Relaxed structures from a DFT study of the reaction N-WF5* + NH3 → N-WF4(NH2)* + HF (co-reactant's ligand exchange; following N-H* + WF6 → N-WF5* + HF; the grafted W is bonded to one N of the surface; one surface proton has also moved) on β-Si3N4(0001) with 6.0 NH2 and 6.0 NH per nm²

They can include metastable forms and reference structures, such as a clean host or a free molecule. Learned potentials proposed many of the starting structures, and made any amorphous part.

A slab (F4H46N70Si45W), relaxed in r2SCAN+rVV10 with the first 60 atoms held:
166
Lattice="13.1581 0 0 -6.5791 11.3953 0 0 0 25" pbc="T T F"
H 10.907 0.976 6
H 6.859 1.361 6
H 1.971 1.461 6
H 4.328 4.775 6
H 0.28 5.159 6
H 8.55 5.26 6
H -2.251 8.573 6
H 6.859 8.958 6
H 1.971 9.058 6
H 4.546 1.866 6.36
H -0.657 2.727 6.36
H 9.268 3.005 6.359
H -2.033 5.664 6.36
H 5.922 6.525 6.36
H 2.69 6.803 6.359
H 4.546 9.463 6.36
H -0.657 10.323 6.36
H -3.89 10.602 6.359
N 8.772 0 7.197
Si 10.487 0.212 7.197
Si 7.731 1.378 7.197
Si 1.52 2.207 7.197
N -0.203 2.392 7.197
N 4.609 2.426 7.197
N 8.752 2.779 7.197
N 2.193 3.798 7.197
Si 3.908 4.011 7.197
Si 1.152 5.177 7.197
Si 8.099 6.006 7.197
N -1.97 6.225 7.197
N 6.376 6.19 7.197
N 2.173 6.577 7.197
N -4.386 7.597 7.197
Si -2.672 7.809 7.197
Si 7.731 8.975 7.197
Si 1.52 9.804 7.197
N -0.203 9.989 7.197
N 4.609 10.023 7.197
N -4.406 10.375 7.197
N 4.386 0 8.649
N 10.985 1.02 8.649
N 1.97 1.372 8.649
N 6.782 1.406 8.649
Si 5.059 1.591 8.649
Si -1.152 2.42 8.649
Si 9.251 3.586 8.649
N -2.193 3.798 8.649
N 4.406 4.818 8.649
N 0.203 5.205 8.649
N 8.549 5.171 8.649
Si -1.52 5.39 8.649
Si 5.427 6.218 8.649
Si 2.672 7.384 8.649
N 4.386 7.597 8.649
N -2.173 8.617 8.649
N 1.97 8.969 8.649
N 6.782 9.003 8.649
Si 5.059 9.188 8.649
Si -1.152 10.017 8.649
Si -3.908 11.183 8.649
N 8.775 0.001 10.123
Si 10.495 0.198 10.106
Si 7.736 1.385 10.102
Si 1.505 2.206 10.106
N -0.222 2.392 10.1
N 4.617 2.413 10.095
N 8.754 2.792 10.091
N 2.191 3.797 10.122
Si 3.914 3.999 10.106
Si 1.166 5.187 10.092
Si 8.085 6.009 10.1
N -1.978 6.209 10.098
N 6.361 6.185 10.098
N 2.184 6.589 10.098
N -4.385 7.6 10.124
Si -2.672 7.807 10.099
Si 7.738 8.991 10.102
Si 1.513 9.807 10.105
N -0.215 9.986 10.092
N 4.622 10.009 10.097
N -4.394 10.389 10.098
N 0.207 5.216 11.539
Si -1.497 5.333 11.499
N 4.386 0.004 11.647
N 10.991 0.991 11.563
N 1.945 1.378 11.563
N 6.797 1.409 11.554
Si 5.078 1.593 11.561
Si -1.162 2.389 11.566
Si 9.229 3.592 11.555
N 10.954 3.782 11.644
N 4.401 4.802 11.558
N 8.559 5.187 11.553
Si 5.411 6.197 11.562
Si 2.677 7.408 11.554
N 4.396 7.598 11.646
N -2.151 8.596 11.557
N 1.965 8.982 11.559
N 6.803 9.01 11.557
Si 5.084 9.183 11.559
Si -1.153 10.02 11.553
Si -3.912 11.205 11.562
N -0.159 2.429 12.944
N 4.581 2.465 12.937
N 8.743 2.717 12.933
N 6.424 6.194 12.941
N 2.152 6.534 12.915
N -0.155 10.017 12.934
N 4.584 10.05 12.944
N -4.396 10.307 12.934
Si 10.484 0.222 13.042
Si 7.721 1.348 13.025
Si 1.536 2.211 13.036
Si 3.902 4.027 13.044
Si 1.158 5.159 13.001
Si 8.108 5.993 13.028
N -2.003 6.215 12.99
Si -2.705 7.899 13.029
Si 7.726 8.951 13.023
Si 1.539 9.799 13.035
N 2.192 3.803 13.143
N -4.374 7.58 13.147
N 2.201 11.386 13.172
H -2.657 5.603 13.525
H 9.501 2.679 13.614
H -1.165 6.189 13.615
H -0.489 10.694 13.62
H 4.214 1.842 13.655
H -0.559 2.974 13.704
H 6.064 6.817 13.661
H 4.264 9.411 13.666
H -3.702 10.35 13.677
H 2.525 6.917 13.775
N 10.89 1.106 14.447
N 6.728 1.266 14.428
N 2.089 1.394 14.444
N 8.755 5.188 14.386
N 0.156 5.252 14.372
N -2.183 8.677 14.448
N 6.756 8.863 14.443
N 4.387 4.709 14.54
H -1.212 8.955 14.483
N 2.025 8.96 14.469
H 1.728 0.469 14.624
H 6.082 2.016 14.623
H 8.538 4.226 14.588
H 6.146 9.641 14.647
H 11.822 1.39 14.695
H 5.371 4.905 14.654
H 1.407 8.253 14.855
H 3.847 5.455 14.953
H 9.098 5.688 15.194
H 2.282 9.584 15.223
H 7.184 0.946 15.271
H 10.298 1.034 15.258
H 2.052 1.956 15.286
H -2.413 8.162 15.292
H 7.255 8.571 15.272
H 2.175 4.22 15.892
F -1.297 3.651 16.013
F -2.067 6.078 15.974
W -0.288 5.266 16.108
F 0.229 7.092 16.354
N 1.433 4.457 16.537
H 1.681 4.272 17.5
F -0.449 5.158 18.024

A slab (F4H46N70Si45W), relaxed in r2SCAN+rVV10 with the first 60 atoms held:
166
Lattice="13.1581 0 0 -6.5791 11.3953 0 0 0 25" pbc="T T F"
H 10.907 0.976 6
H 6.859 1.361 6
H 1.971 1.461 6
H 4.328 4.775 6
H 0.28 5.159 6
H 8.55 5.26 6
H -2.251 8.573 6
H 6.859 8.958 6
H 1.971 9.058 6
H 4.546 1.866 6.36
H -0.657 2.727 6.36
H 9.268 3.005 6.359
H -2.033 5.664 6.36
H 5.922 6.525 6.36
H 2.69 6.803 6.359
H 4.546 9.463 6.36
H -0.657 10.323 6.36
H -3.89 10.602 6.359
N 8.772 0 7.197
Si 10.487 0.212 7.197
Si 7.731 1.378 7.197
Si 1.52 2.207 7.197
N -0.203 2.392 7.197
N 4.609 2.426 7.197
N 8.752 2.779 7.197
N 2.193 3.798 7.197
Si 3.908 4.011 7.197
Si 1.152 5.177 7.197
Si 8.099 6.006 7.197
N -1.97 6.225 7.197
N 6.376 6.19 7.197
N 2.173 6.577 7.197
N -4.386 7.597 7.197
Si -2.672 7.809 7.197
Si 7.731 8.975 7.197
Si 1.52 9.804 7.197
N -0.203 9.989 7.197
N 4.609 10.023 7.197
N -4.406 10.375 7.197
N 4.386 0 8.649
N 10.985 1.02 8.649
N 1.97 1.372 8.649
N 6.782 1.406 8.649
Si 5.059 1.591 8.649
Si -1.152 2.42 8.649
Si 9.251 3.586 8.649
N -2.193 3.798 8.649
N 4.406 4.818 8.649
N 0.203 5.205 8.649
N 8.549 5.171 8.649
Si -1.52 5.39 8.649
Si 5.427 6.218 8.649
Si 2.672 7.384 8.649
N 4.386 7.597 8.649
N -2.173 8.617 8.649
N 1.97 8.969 8.649
N 6.782 9.003 8.649
Si 5.059 9.188 8.649
Si -1.152 10.017 8.649
Si -3.908 11.183 8.649
Si 10.493 0.198 10.106
Si 7.735 1.384 10.102
Si 1.506 2.207 10.107
N -0.222 2.394 10.101
N 4.614 2.411 10.095
N 8.752 2.792 10.09
N 2.19 3.8 10.12
Si 3.913 3.998 10.104
Si 1.167 5.192 10.095
Si 8.087 6.009 10.1
N -1.979 6.208 10.101
N 6.364 6.187 10.096
N 2.185 6.591 10.093
N -4.383 7.6 10.127
Si -2.67 7.805 10.1
Si 7.738 8.99 10.102
Si 1.508 9.802 10.104
N -0.219 9.984 10.094
N 4.623 10.009 10.096
N -4.393 10.387 10.098
N 2.193 11.393 10.125
N 0.209 5.245 11.547
Si -1.497 5.334 11.505
N 10.982 0.995 11.561
N 1.95 1.378 11.561
N 6.792 1.412 11.553
Si 5.073 1.59 11.561
Si -1.164 2.387 11.567
Si 9.231 3.59 11.553
N 10.955 3.783 11.64
N 4.413 4.797 11.554
N 8.557 5.186 11.555
Si 5.416 6.198 11.559
Si 2.681 7.404 11.553
N 4.399 7.597 11.644
N -2.147 8.586 11.565
N 1.953 8.968 11.554
N 6.805 9.007 11.558
Si 5.085 9.185 11.56
Si -1.152 10.016 11.56
Si -3.915 11.205 11.562
N -2.194 11.394 11.649
N -0.162 2.416 12.94
N 4.571 2.456 12.943
N 8.745 2.717 12.932
N 6.416 6.187 12.946
N 2.203 6.522 12.93
N -0.152 10.014 12.941
N 4.586 10.053 12.94
N -4.4 10.31 12.935
Si 10.482 0.222 13.04
Si 7.719 1.35 13.02
Si 1.532 2.211 13.036
Si 3.896 4.024 13.027
Si 1.169 5.168 13.004
Si 8.1 5.991 13.026
N -2.005 6.199 13.008
Si -2.704 7.882 13.032
Si 7.725 8.953 13.026
Si 1.548 9.798 13.026
N 2.19 3.8 13.114
N -4.376 7.577 13.158
N 2.193 11.387 13.169
H -2.672 5.589 13.532
H 4.166 1.833 13.642
H 9.513 2.655 13.602
H -1.162 6.146 13.636
H 2.976 6.43 13.592
H 4.203 9.421 13.64
H -0.477 10.707 13.617
H -0.576 2.876 13.747
H 6.055 6.818 13.66
H -3.725 10.385 13.691
N 10.861 1.108 14.449
N 6.722 1.268 14.423
N 4.264 4.92 14.448
N 8.755 5.177 14.378
N 0.171 5.278 14.382
N 6.749 8.863 14.439
N 2.108 8.965 14.418
N 2.091 1.43 14.461
H 1.966 7.974 14.528
N -2.173 8.658 14.452
H -1.203 8.94 14.495
H 6.061 2.012 14.59
H 8.543 4.209 14.556
H 6.107 9.621 14.62
H 1.698 0.526 14.679
H 11.775 1.404 14.749
H 5.223 5.07 14.718
H 10.249 1 15.243
H 3.678 4.689 15.243
H 9.014 5.672 15.218
H 7.196 1.002 15.275
H 2.02 2.042 15.27
H -2.473 8.233 15.319
H 7.235 8.587 15.281
H 2.218 9.467 15.284
F -0.785 3.115 15.901
W -0.122 4.93 16.119
F -1.978 5.383 16.063
H 0.67 7.492 16.11
F 1.574 4.06 16.294
N 0.437 6.705 16.697
H 0.439 6.941 17.679
F -0.262 4.662 18.028

A slab (F4H46N70Si45W), relaxed in r2SCAN+rVV10 with the first 60 atoms held:
166
Lattice="13.1581 0 0 -6.5791 11.3953 0 0 0 25" pbc="T T F"
H 10.907 0.976 6
H 6.859 1.361 6
H 1.971 1.461 6
H 4.328 4.775 6
H 0.28 5.159 6
H 8.55 5.26 6
H -2.251 8.573 6
H 6.859 8.958 6
H 1.971 9.058 6
H 4.546 1.866 6.36
H -0.657 2.727 6.36
H 9.268 3.005 6.359
H -2.033 5.664 6.36
H 5.922 6.525 6.36
H 2.69 6.803 6.359
H 4.546 9.463 6.36
H -0.657 10.323 6.36
H -3.89 10.602 6.359
N 8.772 0 7.197
Si 10.487 0.212 7.197
Si 7.731 1.378 7.197
Si 1.52 2.207 7.197
N -0.203 2.392 7.197
N 4.609 2.426 7.197
N 8.752 2.779 7.197
N 2.193 3.798 7.197
Si 3.908 4.011 7.197
Si 1.152 5.177 7.197
Si 8.099 6.006 7.197
N -1.97 6.225 7.197
N 6.376 6.19 7.197
N 2.173 6.577 7.197
N -4.386 7.597 7.197
Si -2.672 7.809 7.197
Si 7.731 8.975 7.197
Si 1.52 9.804 7.197
N -0.203 9.989 7.197
N 4.609 10.023 7.197
N -4.406 10.375 7.197
N 4.386 0 8.649
N 10.985 1.02 8.649
N 1.97 1.372 8.649
N 6.782 1.406 8.649
Si 5.059 1.591 8.649
Si -1.152 2.42 8.649
Si 9.251 3.586 8.649
N -2.193 3.798 8.649
N 4.406 4.818 8.649
N 0.203 5.205 8.649
N 8.549 5.171 8.649
Si -1.52 5.39 8.649
Si 5.427 6.218 8.649
Si 2.672 7.384 8.649
N 4.386 7.597 8.649
N -2.173 8.617 8.649
N 1.97 8.969 8.649
N 6.782 9.003 8.649
Si 5.059 9.188 8.649
Si -1.152 10.017 8.649
Si -3.908 11.183 8.649
N 8.771 -0.001 10.121
Si 10.492 0.199 10.11
Si 7.737 1.386 10.103
Si 1.506 2.206 10.106
N -0.221 2.394 10.1
N 4.618 2.412 10.096
N 8.753 2.795 10.095
N 2.189 3.8 10.126
Si 3.912 3.996 10.104
Si 1.165 5.192 10.1
Si 8.087 6.01 10.102
N -1.974 6.21 10.1
N 6.363 6.185 10.096
N 2.178 6.593 10.097
N -4.382 7.601 10.124
Si -2.669 7.807 10.097
Si 7.738 8.99 10.101
Si 1.511 9.805 10.103
N -0.216 9.988 10.091
N 4.617 10.008 10.093
N -4.393 10.387 10.095
Si -1.494 5.333 11.502
N 6.797 9.004 11.55
N 4.391 0.003 11.647
N 10.98 0.991 11.568
N 1.958 1.38 11.556
N 6.803 1.425 11.561
Si 5.083 1.594 11.564
Si -1.164 2.381 11.565
Si 9.236 3.599 11.554
N 10.959 3.785 11.635
N 4.407 4.796 11.555
N 0.211 5.24 11.561
N 8.56 5.194 11.561
Si 5.407 6.199 11.553
Si 2.665 7.403 11.563
N 4.384 7.59 11.64
N -2.146 8.595 11.555
N 1.952 8.974 11.556
Si 5.076 9.176 11.551
Si -1.146 10.021 11.555
Si -3.908 11.205 11.555
N -0.152 2.419 12.927
N 4.575 2.454 12.946
N 8.755 2.736 12.943
N 6.406 6.193 12.936
N 2.171 6.523 12.943
N -0.143 10.03 12.935
N 4.585 10.032 12.931
N -4.395 10.302 12.922
Si 7.737 1.362 13.029
Si 1.536 2.201 13.035
Si 3.903 4.023 13.028
Si 1.163 5.15 13.026
Si 8.088 5.999 13.033
N -2.01 6.22 12.994
Si -2.722 7.906 13.018
Si 7.713 8.956 13.019
Si 1.556 9.815 13.026
Si 10.499 0.201 13.061
N 8.773 7.584 13.145
N 8.786 0.008 13.158
N 2.198 3.791 13.152
H -2.644 5.596 13.532
H 4.165 1.828 13.64
H -1.171 6.223 13.608
H 2.918 6.5 13.636
H 4.224 9.405 13.647
H -0.468 10.725 13.609
H 9.443 2.851 13.681
H 6.044 6.821 13.652
H -3.697 10.335 13.662
H -0.619 2.775 13.755
N 6.747 1.28 14.435
N 2.101 1.371 14.432
N 4.308 4.92 14.445
N 0.15 5.214 14.416
N 8.666 5.231 14.433
N -2.191 8.704 14.423
N 6.749 8.866 14.438
H -1.223 8.995 14.441
N 2.107 8.99 14.431
H 1.768 0.425 14.553
N 11.036 0.826 14.554
H 6.08 2.019 14.605
H 1.742 8.073 14.636
H 6.095 9.608 14.641
H 12.035 0.913 14.681
H 8.474 4.274 14.67
H 5.282 5.074 14.657
H 10.603 1.609 15.022
F -2.09 3.697 15.148
H 9.097 5.735 15.193
H 7.226 1.009 15.282
H 1.904 1.904 15.273
H 3.802 4.617 15.268
H -2.439 8.234 15.285
H 7.239 8.569 15.271
H 2.201 9.56 15.26
F -1.991 6.115 15.915
F 0.225 3.055 16.019
W -0.635 4.755 15.957
H 1.413 6.285 16.736
N 0.631 5.733 17.052
F -1.345 4.256 17.689
H 0.545 5.724 18.059

A slab (F4H46N70Si45W), relaxed in r2SCAN+rVV10 with the first 60 atoms held:
166
Lattice="13.1581 0 0 -6.5791 11.3953 0 0 0 25" pbc="T T F"
H 10.907 0.976 6
H 6.859 1.361 6
H 1.971 1.461 6
H 4.328 4.775 6
H 0.28 5.159 6
H 8.55 5.26 6
H -2.251 8.573 6
H 6.859 8.958 6
H 1.971 9.058 6
H 4.546 1.866 6.36
H -0.657 2.727 6.36
H 9.268 3.005 6.359
H -2.033 5.664 6.36
H 5.922 6.525 6.36
H 2.69 6.803 6.359
H 4.546 9.463 6.36
H -0.657 10.323 6.36
H -3.89 10.602 6.359
N 8.772 0 7.197
Si 10.487 0.212 7.197
Si 7.731 1.378 7.197
Si 1.52 2.207 7.197
N -0.203 2.392 7.197
N 4.609 2.426 7.197
N 8.752 2.779 7.197
N 2.193 3.798 7.197
Si 3.908 4.011 7.197
Si 1.152 5.177 7.197
Si 8.099 6.006 7.197
N -1.97 6.225 7.197
N 6.376 6.19 7.197
N 2.173 6.577 7.197
N -4.386 7.597 7.197
Si -2.672 7.809 7.197
Si 7.731 8.975 7.197
Si 1.52 9.804 7.197
N -0.203 9.989 7.197
N 4.609 10.023 7.197
N -4.406 10.375 7.197
N 4.386 0 8.649
N 10.985 1.02 8.649
N 1.97 1.372 8.649
N 6.782 1.406 8.649
Si 5.059 1.591 8.649
Si -1.152 2.42 8.649
Si 9.251 3.586 8.649
N -2.193 3.798 8.649
N 4.406 4.818 8.649
N 0.203 5.205 8.649
N 8.549 5.171 8.649
Si -1.52 5.39 8.649
Si 5.427 6.218 8.649
Si 2.672 7.384 8.649
N 4.386 7.597 8.649
N -2.173 8.617 8.649
N 1.97 8.969 8.649
N 6.782 9.003 8.649
Si 5.059 9.188 8.649
Si -1.152 10.017 8.649
Si -3.908 11.183 8.649
N 8.775 0.001 10.122
Si 10.495 0.198 10.106
Si 7.736 1.385 10.102
Si 1.505 2.206 10.106
N -0.222 2.392 10.1
N 4.617 2.413 10.095
N 8.754 2.792 10.091
N 2.191 3.798 10.122
Si 3.914 3.999 10.107
Si 1.166 5.187 10.092
Si 8.084 6.009 10.1
N -1.978 6.21 10.098
N 6.361 6.185 10.099
N 2.183 6.59 10.099
N -4.386 7.6 10.124
Si -2.672 7.807 10.098
Si 7.737 8.991 10.102
Si 1.513 9.807 10.105
N -0.215 9.987 10.091
N 4.622 10.009 10.098
N -4.395 10.389 10.098
N 0.207 5.216 11.539
Si -1.498 5.333 11.499
N 4.386 0.004 11.647
N 10.992 0.991 11.563
N 1.946 1.378 11.562
N 6.797 1.409 11.554
Si 5.078 1.593 11.56
Si -1.162 2.389 11.566
Si 9.23 3.591 11.554
N 10.954 3.782 11.644
N 4.4 4.802 11.558
N 8.56 5.187 11.552
Si 5.411 6.197 11.563
Si 2.676 7.408 11.555
N 4.395 7.598 11.648
N -2.151 8.597 11.555
N 1.966 8.983 11.559
N 6.802 9.01 11.558
Si 5.083 9.183 11.561
Si -1.152 10.02 11.552
Si -3.912 11.205 11.562
N -0.158 2.427 12.944
N 4.581 2.465 12.937
N 8.743 2.717 12.933
N 6.425 6.193 12.942
N 2.147 6.535 12.918
N -0.154 10.015 12.933
N 4.586 10.05 12.947
N -4.397 10.308 12.934
Si 10.485 0.222 13.041
Si 7.721 1.348 13.025
Si 1.537 2.211 13.036
Si 3.901 4.027 13.045
Si 1.155 5.158 13.004
Si 8.11 5.993 13.025
N -2.003 6.217 12.988
Si -2.704 7.901 13.027
Si 7.726 8.951 13.023
Si 1.54 9.8 13.035
N 2.191 3.803 13.146
N -4.373 7.58 13.144
N 2.201 11.386 13.171
H -2.66 5.608 13.525
H 9.504 2.674 13.611
H -1.166 6.191 13.613
H -0.491 10.688 13.623
H 4.218 1.841 13.656
H -0.558 2.974 13.702
H 6.068 6.819 13.662
H 4.256 9.411 13.666
H -3.703 10.35 13.677
H 2.532 6.91 13.776
N 10.89 1.115 14.444
N 6.728 1.266 14.428
N 2.091 1.394 14.443
N 0.147 5.245 14.372
N 8.764 5.188 14.381
N -2.188 8.684 14.445
N 6.764 8.854 14.447
N 4.387 4.708 14.541
H -1.213 8.948 14.491
N 2.032 8.964 14.469
H 1.729 0.471 14.629
H 6.086 2.019 14.627
H 8.548 4.226 14.581
H 11.827 1.381 14.693
H 5.37 4.908 14.654
H 6.148 9.625 14.661
H 1.416 8.254 14.856
H 3.844 5.449 14.959
H 9.09 5.691 15.195
H 2.282 9.592 15.222
H 7.186 0.944 15.27
H 10.305 1.024 15.259
H 2.068 1.958 15.284
H -2.432 8.175 15.289
H 7.273 8.558 15.27
H 2.164 4.231 15.896
F -2.069 6.11 15.975
F -1.301 3.684 16.065
W -0.29 5.296 16.11
F 0.236 7.128 16.306
N 1.432 4.491 16.544
H 1.689 4.327 17.508
F -0.429 5.25 18.03
